Relaxed surfaces of La2CuNaTa2Ga2O12 (P42/n)

Miller indices refer to the conventional cell with roughly a = 7.7 Å, c = 7.7 Å. A slab's termination, or an adsorbate's site, needn't be the most stable one. Unless it was free, the lattice is the bulk crystal's, which may come from another functional.

A (001) slab (4 Cu, 8 Ga, 8 La, 4 Na, 48 O and 8 Ta atoms), relaxed in r2SCAN with the first 32 atoms held:
80
Lattice="7.7024 0 0 0 7.7024 0 0 0 31.4205" pbc="T T F"
O 1.925 0.151 13.362
O 1.927 3.7 13.362
O 4.194 1.943 13.524
O 7.359 1.908 13.524
Ga 0 0 13.767
Ta 3.851 0 13.767
Ta 0 3.851 13.767
Ga 3.851 3.851 13.767
O 0.343 5.794 14.01
O 3.508 5.76 14.01
O 5.776 4.003 14.171
O 5.778 7.551 14.171
La 5.777 1.926 15.591
O 3.505 0.327 15.71
Cu 1.926 1.926 15.739
O 0.346 3.524 15.71
Na 5.777 5.777 15.739
O 0.327 0.346 15.768
O 3.524 3.505 15.768
La 1.926 5.777 15.887
O 4.003 5.778 17.307
O 7.551 5.776 17.307
O 5.76 0.343 17.469
O 5.794 3.508 17.469
Ta 0 0 17.712
Ga 3.851 0 17.712
Ga 0 3.851 17.712
Ta 3.851 3.851 17.712
O 1.908 4.194 17.955
O 1.943 7.359 17.955
O 0.151 1.927 18.116
O 3.7 1.925 18.116
Cu 3.39 1.923 7.612
O 3.503 0.091 7.832
O 3.403 3.773 7.802
O 0.305 0.026 7.87
La 2.005 6.005 8.002
Na 5.659 6.34 7.982
O 7.61 5.671 9.291
O 3.916 5.789 9.525
O 5.787 3.573 9.599
Ta 7.661 0.101 9.68
O 5.741 0.26 9.658
Ta 3.89 3.822 9.67
Ga 3.827 0.091 9.75
Ga 7.646 3.922 9.999
O 1.881 4.14 10.068
O 1.904 7.42 10.104
O 0.133 1.966 10.193
O 3.68 1.953 10.324
La 5.743 1.9 11.576
Na 1.901 1.924 11.742
O 4.23 4.279 11.798
La 1.998 5.779 11.837
Cu 5.734 5.83 11.771
O 7.303 7.273 11.782
O 7.308 4.21 11.875
O 4.201 7.365 11.871
Na 1.928 1.982 19.646
La 5.788 2.049 19.612
O 4.03 4.11 19.672
O 7.479 7.357 19.679
O 7.298 4.23 19.791
La 1.761 5.658 19.798
Cu 5.85 5.711 19.767
O 4.583 7.352 19.922
O 1.963 0.215 21.284
O 1.714 3.647 21.345
Ga 3.691 3.843 21.532
Ga 0.145 7.696 21.484
O 4.067 1.893 21.57
O 7.048 1.593 21.717
Ta 3.814 7.551 21.656
O 3.355 5.698 21.787
O 5.643 3.86 21.929
Ta 7.613 4.081 21.972
O 0.136 5.951 22.099
O 4.871 7.669 23.196
La 5.609 2.1 23.509
O 7.566 3.414 23.682

A (001) slab (4 Cu, 8 Ga, 8 La, 4 Na, 48 O and 8 Ta atoms), relaxed in r2SCAN with the first 36 atoms held:
80
Lattice="7.7024 0 0 0 7.7024 0 0 0 31.4205" pbc="T T F"
O 0.343 5.794 12.008
O 3.508 5.76 12.008
O 5.776 4.003 12.17
O 5.778 7.551 12.17
La 5.777 1.926 13.59
O 3.505 0.327 13.709
Cu 1.926 1.926 13.738
O 0.346 3.524 13.709
Na 5.777 5.777 13.738
O 0.327 0.346 13.767
O 3.524 3.505 13.767
La 1.926 5.777 13.886
O 4.003 5.778 15.306
O 7.551 5.776 15.306
O 5.76 0.343 15.467
O 5.794 3.508 15.467
Ta 0 0 15.71
Ga 3.851 0 15.71
Ga 0 3.851 15.71
Ta 3.851 3.851 15.71
O 1.908 4.194 15.953
O 1.943 7.359 15.953
O 0.151 1.927 16.115
O 3.7 1.925 16.115
La 5.777 1.926 17.535
Na 1.926 1.926 17.683
O 4.178 4.197 17.654
O 7.356 4.178 17.712
Cu 5.777 5.777 17.683
O 4.197 7.375 17.712
O 7.375 7.356 17.654
La 1.926 5.777 17.831
O 1.925 0.151 19.251
O 1.927 3.7 19.251
O 4.194 1.943 19.412
O 7.359 1.908 19.412
O 5.695 5.155 7.603
O 2.715 4.942 7.669
O 4.784 2.191 7.891
Ta 4.279 4.125 8.106
O 1.864 1.602 8.409
Ga 3.533 1.028 8.542
Cu 6.54 6.294 8.738
La 7.296 1.853 8.914
O 3.927 7.419 9.684
O 7.552 7.417 9.748
O 7.658 4.005 9.796
O 4.046 4.212 9.903
La 1.868 5.747 9.883
Na 2.036 2.001 10.625
O 7.46 1.899 11.389
O 1.922 0.039 11.466
O 4.108 1.922 11.539
O 1.943 3.864 11.54
Ga 3.876 3.859 11.84
Ta 7.661 3.881 11.759
Ta 3.876 7.697 11.793
Ga 7.675 7.672 11.755
Ga 0.025 0.008 19.581
Ta 0.024 3.846 19.627
Ta 3.81 0.029 19.661
Ga 3.824 3.821 19.666
O 5.794 0.012 19.88
O 0.257 5.773 19.882
O 5.773 3.89 19.955
O 3.609 5.75 20.031
Na 5.887 5.852 20.796
O 0.195 0.361 21.517
La 5.719 1.896 21.537
O 3.806 0.154 21.624
O 0.076 3.568 21.737
O 3.701 3.565 21.672
La 3.445 5.704 22.506
Cu 2.689 2.443 22.683
Ga 7.384 4.879 22.878
O 5.715 5.453 23.012
Ta 0.428 0.274 23.315
O 0.933 6.042 23.529
O 6.566 1.09 23.752
O 1.844 1.304 23.818

A (001) slab (4 Cu, 8 Ga, 8 La, 4 Na, 48 O and 8 Ta atoms), relaxed in r2SCAN with the first 29 atoms held:
80
Lattice="7.7024 0 0 0 7.7024 0 0 0 30.0005" pbc="T T F"
La 1.926 5.777 12.061
O 1.925 0.151 13.481
O 1.927 3.7 13.481
O 4.194 1.943 13.643
O 7.359 1.908 13.643
Ga 0 0 13.886
Ta 3.851 0 13.886
Ta 0 3.851 13.886
Ga 3.851 3.851 13.886
O 0.343 5.794 14.129
O 3.508 5.76 14.129
O 5.776 4.003 14.29
O 5.778 7.551 14.29
La 5.777 1.926 15.71
O 3.505 0.327 15.829
O 0.346 3.524 15.829
O 0.327 0.346 15.887
Cu 1.926 1.926 15.858
O 3.524 3.505 15.887
Na 5.777 5.777 15.858
La 1.926 5.777 16.006
O 4.003 5.778 17.426
O 7.551 5.776 17.426
O 5.76 0.343 17.588
O 5.794 3.508 17.588
Ta 0 0 17.831
Ga 3.851 0 17.831
Ga 0 3.851 17.831
Ta 3.851 3.851 17.831
Cu 1.785 1.874 7.944
La 6.124 2.07 7.935
O 4.141 3.737 7.936
O 7.632 0.05 8.018
O 3.083 0.422 8.035
O 0.373 3.242 8.002
La 1.894 6.104 8.141
Na 5.753 5.881 8.199
O 7.572 5.686 9.54
O 3.911 5.94 9.497
O 5.625 0.465 9.685
O 5.893 3.497 9.793
Ta 3.912 3.944 9.81
Ga 3.698 0.194 9.902
Ga 0.132 3.789 9.938
O 1.987 4.279 10.044
Ta 7.534 7.623 10.018
O 1.786 7.385 10.244
O 0.123 1.819 10.353
O 3.613 2.09 10.354
La 5.716 2.025 11.782
Na 1.898 1.924 11.939
O 7.515 4.082 11.933
O 4.274 4.325 11.855
Cu 5.675 5.804 11.915
O 7.182 7.219 11.918
O 4.076 7.515 11.924
O 1.908 4.203 18.103
O 1.943 7.351 18.103
O 0.138 1.924 18.273
O 3.713 1.927 18.273
La 5.777 1.925 19.781
O 4.212 4.232 19.761
O 7.336 4.184 19.829
Cu 5.777 5.777 19.772
O 7.342 7.321 19.761
O 4.217 7.369 19.829
Na 1.926 1.925 20.015
La 1.926 5.777 20.082
O 1.942 0.054 21.52
O 3.946 1.927 21.491
O 7.608 1.924 21.491
O 1.91 3.797 21.52
Ga 3.883 3.867 21.662
Ta 7.586 3.908 21.676
Ta 3.967 7.646 21.676
Ga 7.671 7.686 21.662
O 0.176 5.784 22.008
O 3.675 5.77 22.008
O 5.802 0.025 22.109
O 5.751 3.826 22.109

A (101) slab (4 Cu, 8 Ga, 8 La, 4 Na, 48 O and 8 Ta atoms), relaxed in r2SCAN with the first 32 atoms held:
80
Lattice="7.7024 0 0 0 11.0264 0 0 0 26.2918" pbc="T T F"
O 5.776 5.462 11.405
O 5.76 0.546 11.72
La 1.926 8.297 11.693
Ta 0 0.133 11.796
Ga 3.851 0.133 11.796
Cu 1.926 2.889 11.796
Ta 0 5.646 11.796
Ga 3.851 5.646 11.796
Cu 5.777 8.403 11.796
La 5.777 2.995 11.9
O 1.943 10.746 11.872
O 1.927 5.83 12.187
O 0.327 1.766 12.906
O 4.178 7.32 12.947
O 7.356 7.265 12.92
O 3.505 1.794 12.96
O 4.194 4.487 13.332
O 7.359 4.463 13.356
O 4.003 10.104 13.456
O 7.551 10.103 13.457
O 1.908 8.535 14.137
La 1.926 0.093 14.449
O 5.778 2.561 14.378
Na 5.777 0.199 14.552
Ga 0 2.956 14.552
Ta 3.851 2.956 14.552
Na 1.926 5.712 14.552
Ga 0 8.469 14.552
Ta 3.851 8.469 14.552
O 1.925 3.351 14.726
La 5.777 5.818 14.655
O 5.794 8.403 14.967
O 2.567 7.7 7.974
O 3.862 4.338 8.081
O 0.047 4.383 8.079
O 4.175 9.938 8.088
O 7.642 9.799 8.257
Na 5.81 5.302 8.534
La 1.897 5.559 8.503
Na 1.935 0.05 8.664
O 1.939 2.525 8.658
O 5.736 7.575 8.665
La 5.873 0.121 9.033
Ta 4.012 8.294 8.98
O 5.737 2.595 9.22
Ga 0.119 2.938 9.195
Ta 3.701 2.874 9.249
Ga 7.338 8.339 9.229
O 3.76 1.057 10.085
O 0.135 1.187 10.122
O 0.415 6.895 10.156
O 3.426 6.745 10.257
O 3.975 9.33 10.679
O 0.32 3.949 10.822
O 3.521 3.853 10.83
O 7.268 9.435 10.86
O 0.282 6.815 15.596
O 3.665 6.826 15.598
O 0.189 1.349 15.687
O 3.562 1.372 15.709
O 4.057 4.172 16.132
O 7.529 4.187 16.148
O 0.137 9.685 16.119
O 3.71 9.665 16.163
Ta 0.125 5.832 17.149
O 5.844 5.987 17.141
Ga 3.856 0.248 17.248
Ta 7.695 0.265 17.215
Ga 3.756 5.769 17.172
La 2.033 2.784 17.394
O 1.863 0.196 17.571
O 1.924 5.137 17.64
La 5.597 8.367 17.566
O 5.795 10.719 17.627
O 3.938 1.768 18.34
O 7.604 1.859 18.343
Cu 5.759 2.106 18.404
O 3.727 7.209 18.368
O 0.044 7.343 18.386
Cu 1.901 7.558 18.482

A (100) slab (4 Cu, 8 Ga, 8 La, 4 Na, 48 O and 8 Ta atoms), relaxed in r2SCAN with the first 29 atoms held:
80
Lattice="7.7024 0 0 0 7.8902 0 0 0 29.4824" pbc="T T F"
O 7.356 1.944 13.287
O 4.178 2.001 13.268
O 1.908 3.702 13.271
O 5.776 7.486 13.463
Ta 0 0 13.614
Ga 3.851 0 13.614
Ga 0 3.945 13.614
Ta 3.851 3.945 13.614
O 1.927 0.405 13.765
O 0.346 5.947 13.941
O 5.794 4.188 13.957
O 3.524 5.889 13.96
O 4.194 0.243 15.522
Na 1.926 1.973 15.539
La 5.777 2.121 15.539
O 0.151 3.541 15.538
O 3.7 3.541 15.54
Cu 1.926 5.918 15.539
La 5.777 6.066 15.539
O 7.359 0.243 15.557
O 5.76 4.188 17.122
O 0.327 5.889 17.119
O 3.505 5.947 17.138
O 1.925 0.405 17.314
Ga 0 0 17.465
Ta 3.851 0 17.465
Ta 0 3.945 17.465
Ga 3.851 3.945 17.465
O 5.778 7.486 17.616
O 4.287 0.187 7.836
O 7.185 0.153 7.845
O 4.004 3.586 7.828
O 7.627 3.627 7.847
La 5.752 2.112 7.922
Na 2.005 2.326 7.857
La 5.847 6.142 7.978
Cu 1.934 6.028 8.598
O 0.243 5.937 9.417
O 3.633 5.952 9.399
O 1.921 0.494 9.543
O 5.787 4.346 9.644
Ta 3.865 0.069 9.727
Ga 7.67 0.087 9.713
Ga 3.89 3.962 9.705
Ta 7.676 3.931 9.759
O 1.951 3.702 10.013
O 5.758 7.477 10.01
O 4.256 1.951 10.102
O 7.332 2.024 10.121
La 1.926 1.84 11.69
O 3.95 4.332 11.692
O 7.611 4.349 11.718
Na 5.775 5.866 11.679
O 0.364 7.685 11.658
O 3.462 7.668 11.695
Cu 5.766 1.965 11.763
La 1.92 5.779 11.759
O 4.259 1.939 17.825
O 7.398 1.996 17.781
O 1.958 3.722 17.911
Cu 5.865 1.95 19.377
O 4.115 4.265 19.411
O 7.458 4.365 19.351
O 0.204 7.613 19.397
O 3.526 7.648 19.424
Na 5.752 6.002 19.465
La 1.911 1.849 19.552
La 1.908 5.769 19.551
O 7.471 1.95 20.894
O 1.863 3.807 21.064
O 3.857 1.99 21.151
Ta 4.018 3.949 21.237
Ga 7.573 3.927 21.181
Ta 7.576 7.805 21.247
Ga 3.805 7.828 21.316
O 1.825 0.187 21.54
O 3.589 5.845 21.514
O 0.118 5.927 21.472
O 5.687 7.745 21.504
O 5.793 4.013 21.789

A (112) slab (8 Cu, 16 Ga, 16 La, 8 Na, 96 O and 16 Ta atoms), relaxed in r2SCAN with the first 59 atoms held:
160
Lattice="10.8928 0 0 0 13.4502 0 0 0 28.5017" pbc="T T F"
O 5.433 8.503 11.904
La 8.17 1.288 12.04
La 2.723 8.013 12.04
Ta 2.723 4.738 12.16
Ta 8.17 4.738 12.16
Ga 2.723 11.463 12.16
Ga 8.17 11.463 12.16
La 2.723 1.462 12.28
La 8.17 8.187 12.28
O 0.013 0.972 12.416
O 0.013 7.731 12.463
O 1.254 3.484 12.569
O 9.637 10.21 12.568
O 9.301 3.286 12.911
O 1.616 10.031 12.897
O 6.7 3.958 13.224
O 4.191 10.684 13.223
O 3.854 3.571 13.305
O 7.063 10.316 13.291
O 2.247 5.867 13.742
O 8.646 5.889 13.726
Ga 0 2.532 13.757
Ga 5.446 2.532 13.757
Cu 0 5.895 13.757
Na 5.446 5.895 13.757
Ta 0 9.257 13.757
Ta 5.446 9.257 13.757
Cu 0 12.62 13.757
O 2.247 12.626 13.789
Na 5.446 12.62 13.757
O 8.646 12.648 13.773
O 7.039 1.493 14.21
O 3.83 8.199 14.224
O 4.193 1.106 14.291
O 6.702 7.83 14.292
O 1.592 1.778 14.604
O 9.276 8.484 14.618
O 9.639 1.581 14.946
O 1.255 8.305 14.947
O 10.879 4.092 15.099
O 10.879 10.783 15.052
La 8.17 3.602 15.235
La 2.723 10.328 15.235
Ta 2.723 0.327 15.355
Ta 8.17 0.327 15.355
Ga 2.723 7.052 15.355
Ga 8.17 7.052 15.355
La 2.723 3.776 15.475
La 8.17 10.501 15.475
O 5.46 10.012 15.611
O 5.46 3.321 15.658
O 4.191 5.799 15.763
O 6.7 12.523 15.764
O 7.063 5.62 16.092
O 3.854 12.325 16.106
O 9.637 6.274 16.418
O 1.254 12.998 16.419
O 1.616 5.905 16.486
O 9.301 12.61 16.5
O 2.463 7.533 7.457
O 2.356 3.34 7.889
O 8.35 3.598 7.931
O 2.778 10.363 7.899
O 7.332 10.656 7.932
O 7.604 7.733 8.064
La 8.667 12.341 8.417
La 2.179 5.446 8.481
O 9.732 10.313 8.714
O 0.101 12.933 8.746
La 8.336 5.686 8.81
O 10.835 5.839 8.842
Ta 2.771 8.726 8.782
Ta 8.169 9.293 8.935
La 2.808 12.225 9.103
O 4.193 0.949 9.199
Ga 2.952 2.305 9.172
Ga 8.124 2.396 9.172
O 5.506 5.008 9.417
O 7.111 0.839 9.493
O 5.298 11.891 9.567
O 4.101 7.661 9.703
O 1.3 8.351 9.928
O 9.657 1.666 10.02
O 1.611 1.345 10.112
O 9.285 7.984 10.158
Ga 10.832 6.888 10.431
Ta 5.499 0.06 10.465
Ta 0.038 0.181 10.484
Na 0.013 3.593 10.538
Ga 5.325 6.446 10.52
Cu 5.484 3.485 10.588
O 7.402 9.978 10.621
Na 0.032 10.208 10.593
O 3.296 10.233 10.623
Cu 5.342 10.155 10.639
O 7.589 3.441 10.715
O 3.329 3.511 10.653
O 9.269 12.547 10.905
O 1.658 5.869 10.973
O 9.629 5.445 11.149
O 1.298 12.209 11.073
O 7.055 6.202 11.322
O 3.855 12.951 11.494
O 5.467 1.797 11.732
O 6.732 12.743 11.791
O 4.195 5.989 11.922
Na 0.014 1.528 16.824
Cu 5.553 1.59 16.795
Ga 10.879 11.459 16.776
O 3.326 1.542 16.855
O 7.644 1.537 16.858
Na 10.816 8.181 16.915
Cu 5.469 8.279 16.889
Ta 0.005 4.812 17.02
Ta 5.463 4.949 16.973
O 3.281 8.278 16.965
O 7.588 8.324 16.974
Ga 5.461 11.618 16.964
O 1.589 10.575 17.347
O 1.314 3.388 17.448
O 9.258 3.799 17.422
O 9.646 10.129 17.377
O 3.777 4.238 17.893
O 7.065 10.97 17.869
O 5.345 13.372 18.029
O 6.613 3.942 18.122
O 5.46 6.585 18.081
O 4.206 10.699 18.235
Ga 3.032 2.581 18.423
Ga 8.105 2.743 18.616
La 8.292 5.917 18.572
La 2.592 12.585 18.627
O 0.179 5.548 18.749
La 2.525 6.189 18.664
Ta 2.781 9.409 18.652
Ta 8.108 9.449 18.661
O 9.697 1.518 18.845
O 1.244 8.133 18.798
La 8.331 12.821 19.014
O 9.285 7.938 19.199
O 1.769 1.459 19.275
O 6.62 8.804 19.649
O 7.121 1.548 19.658
O 4.392 2.208 19.671
O 3.768 8.168 19.722
Ta 5.401 0.509 19.808
O 1.945 10.585 19.92
O 8.996 10.644 19.897
O 8.361 4.129 20.033
Ga 5.507 7.259 20.043
Ta 0.129 1.255 20.145
Ga 10.827 8.425 20.167
Cu 0.021 10.794 20.189
O 10.855 12.856 20.155
Na 6.021 3.721 20.361
Na 5.382 10.73 20.383
O 3.915 12.978 20.409
O 6.606 12.63 20.476
Cu 9.599 3.343 21.082
O 10.838 2.165 21.732

A (111) slab (6 Cu, 12 Ga, 12 La, 6 Na, 72 O and 12 Ta atoms), relaxed in r2SCAN with the first 44 atoms held:
120
Lattice="10.8928 0 0 5.4464 9.5874 0 0 0 29.0867" pbc="T T F"
Ga 5.446 0.153 12.302
Ga 10.893 0.153 12.302
Ga 8.17 4.947 12.302
Ga 13.616 4.947 12.302
O 10.879 2.07 13.047
O 4.191 3.901 13.104
O 12.485 8.911 13.075
La 8.17 1.654 13.339
O 9.639 8.573 13.28
Cu 5.446 6.57 13.423
Na 10.893 6.57 13.423
O 14.092 6.601 13.428
O 7.039 9.311 13.351
La 2.723 1.898 13.507
O 7.063 3.842 13.475
O 7.694 6.586 13.45
O 9.637 4.567 13.564
O 15.085 9.239 13.74
O 5.46 1.529 13.831
O 12.509 4.242 13.751
Ta 5.446 3.4 14.543
Ta 10.893 3.4 14.543
Ta 8.17 8.193 14.543
Ta 13.616 8.193 14.543
O 9.276 2.557 15.336
O 5.433 5.27 15.256
O 12.147 7.147 15.347
O 12.148 2.232 15.523
O 3.199 0.213 15.636
O 3.83 2.957 15.612
La 8.17 4.901 15.58
Cu 5.446 0.229 15.664
O 7.694 0.198 15.659
Na 10.893 0.229 15.664
La 13.616 5.145 15.748
O 9.301 7.075 15.736
O 6.7 7.813 15.806
O 6.702 2.898 15.982
O 10.906 4.729 16.039
O 14.747 7.475 16.012
Ga 2.723 1.853 16.785
Ga 8.17 1.853 16.785
Ga 5.446 6.646 16.785
Ga 10.893 6.646 16.785
Ga 13.61 8.18 7.89
O 4.952 5.34 8.368
O 1.83 2.389 8.549
Na 11.079 0.499 8.623
O 9.876 6.61 8.585
O 9.548 2.127 8.833
O 7.078 2.844 8.778
La 13.415 4.602 8.959
La 8.713 4.696 9.023
Ga 5.667 3.855 9.148
O 12.597 6.879 9.105
O 15.182 7.959 9.119
O 12.871 9.585 9.105
O 3.571 0.139 9.184
Cu 10.91 9.58 9.196
O 7.085 7.208 9.332
O 4.204 2.947 9.639
O 11 4.544 9.754
Ta 8.196 1.613 9.939
Ta 5.44 6.611 9.885
Ta 2.748 1.632 9.977
Ta 10.946 6.516 10.11
O 6.498 4.908 10.576
O 1.254 0.618 10.801
O 3.762 5.675 10.803
O 10.847 8.339 10.861
O 9.177 6.034 11.125
O 9.312 0.569 11.241
O 8.752 3.288 11.196
La 13.676 7.941 11.168
La 8.188 8.252 11.157
O 2.091 3.279 11.25
Cu 10.936 3.283 11.266
O 6.718 1.334 11.37
Na 5.415 3.056 11.583
O 12.159 6.041 11.636
O 5.492 7.665 11.637
O 3.865 1.043 11.654
O 10.808 8.629 17.33
O 7.072 5.823 17.545
O 9.759 0.914 17.581
Cu 10.948 3.524 17.658
O 4.222 5.391 17.664
O 8.903 3.592 17.775
O 12.535 6.244 17.822
La 8.161 8.169 17.781
Na 5.347 3.405 17.947
O 2.027 3.481 17.917
O 1.629 0.762 18.01
O 4.138 1.445 18.04
La 13.7 8.387 18.135
O 7.088 1.18 18.272
O 9.663 6.191 18.315
O 5.456 8.089 18.326
Ta 5.471 0.216 19
Ta 8.164 5.001 19.025
Ta 10.87 0.385 19.129
Ta 13.756 5.177 19.148
O 6.813 3.844 19.543
O 12.077 8.599 19.807
O 9.282 8.901 19.818
Cu 5.484 6.729 19.864
O 14.472 6.721 19.915
La 2.879 1.83 20.039
O 3.821 3.843 20.02
Ga 10.907 3.811 19.969
O 9.231 0.236 20.059
O 7.415 6.604 20.09
O 11.298 2.068 20.167
Na 10.906 6.827 20.249
O 12.181 4.986 20.366
O 5.462 1.426 20.493
La 7.717 1.979 20.493
O 9.229 4.215 20.531
O 6.684 9.273 20.522
Ga 8.004 8.113 21.045
